Relaxed surfaces of UIrGe (Pnma)

Miller indices refer to the conventional cell with roughly a = 6.9 Å, b = 4.4 Å, c = 7.6 Å. A slab's termination, or an adsorbate's site, needn't be the most stable one. Unless it was free, the lattice is the bulk crystal's, which may come from another functional.

A (101) slab with CO added as an adsorbate (1 C, 16 Ge, 16 Ir, 1 O and 16 U atoms, net moment 0.3 μB), relaxed in RPBE with the first 24 atoms held:
50
Lattice="8.7013 0 0 -0.0048 10.3438 0 0 0 24.7249" pbc="T T F"
Ge 1.095 8.478 6.595
Ge 5.446 8.478 6.595
Ge 1.078 2.176 7.068
Ge 5.429 2.176 7.068
Ir 3.254 3.477 7.107
Ir 7.604 3.477 7.107
U 3.254 0.097 7.444
U 7.605 0.097 7.444
U 1.076 5.427 7.503
U 5.426 5.427 7.503
Ir 3.278 7.555 7.647
Ir 7.628 7.555 7.647
Ir 1.08 0.75 9.422
Ir 5.43 0.75 9.422
U 3.266 2.944 9.576
U 7.616 2.944 9.576
Ge 3.247 6.099 9.737
Ge 7.598 6.099 9.737
U 1.068 8.188 9.706
U 5.419 8.188 9.706
Ir 1.072 4.911 10.397
Ir 5.423 4.911 10.397
Ge 3.252 0.003 10.592
Ge 7.603 0.003 10.592
Ge 1.086 2.604 11.612
Ge 5.431 2.602 11.611
Ir 3.257 8.042 11.834
Ir 7.621 8.05 11.819
U 3.298 4.765 12.52
U 7.609 4.766 12.486
Ge 1.085 6.841 12.525
Ge 5.455 6.872 12.508
U 1.062 9.974 12.647
U 5.41 10.005 12.65
Ir 3.251 1.842 12.776
Ir 7.604 1.859 12.755
Ir 0.966 5.333 14.582
Ir 5.251 5.359 14.557
U 1.067 2.463 14.741
U 5.354 2.492 14.732
U 3.258 7.509 14.787
U 7.632 7.503 14.856
Ge 7.563 0.458 15.085
Ir 1.051 9.505 15.125
Ir 5.408 9.511 15.127
Ge 3.247 0.429 15.155
Ge 7.513 4.354 15.519
Ge 3.139 4.428 15.622
C 5.294 7.504 15.998
O 6.313 7.378 16.779

A (101) slab (16 Ge, 16 Ir and 16 U atoms), relaxed in RPBE with the first 24 atoms held:
48
Lattice="8.7013 0 0 -0.0048 10.3438 0 0 0 24.7249" pbc="T T F"
Ge 1.095 8.478 6.595
Ge 5.446 8.478 6.595
Ge 1.078 2.176 7.068
Ge 5.429 2.176 7.068
Ir 3.254 3.477 7.107
Ir 7.604 3.477 7.107
U 3.254 0.097 7.444
U 7.605 0.097 7.444
U 1.076 5.427 7.503
U 5.426 5.427 7.503
Ir 3.278 7.555 7.647
Ir 7.628 7.555 7.647
Ir 1.08 0.75 9.422
Ir 5.43 0.75 9.422
U 3.266 2.944 9.576
U 7.616 2.944 9.576
Ge 3.247 6.099 9.737
Ge 7.598 6.099 9.737
U 1.068 8.188 9.706
U 5.419 8.188 9.706
Ir 1.072 4.911 10.397
Ir 5.423 4.911 10.397
Ge 3.252 0.003 10.592
Ge 7.603 0.003 10.592
Ge 1.084 2.618 11.634
Ge 5.436 2.618 11.634
Ir 3.26 8.053 11.829
Ir 7.61 8.052 11.828
U 3.265 4.776 12.519
U 7.616 4.777 12.519
Ge 1.085 6.866 12.488
Ge 5.434 6.864 12.487
U 1.064 10.022 12.649
U 5.414 10.021 12.65
Ir 3.257 1.87 12.805
Ir 7.607 1.872 12.808
Ir 1.025 5.414 14.58
Ir 5.38 5.413 14.581
U 3.247 7.54 14.722
U 7.598 7.538 14.722
U 1.073 2.524 14.784
U 5.419 2.526 14.785
Ir 1.075 9.488 15.121
Ir 5.427 9.482 15.12
Ge 3.256 0.444 15.158
Ge 7.604 0.444 15.156
Ge 3.214 4.491 15.629
Ge 7.565 4.487 15.63
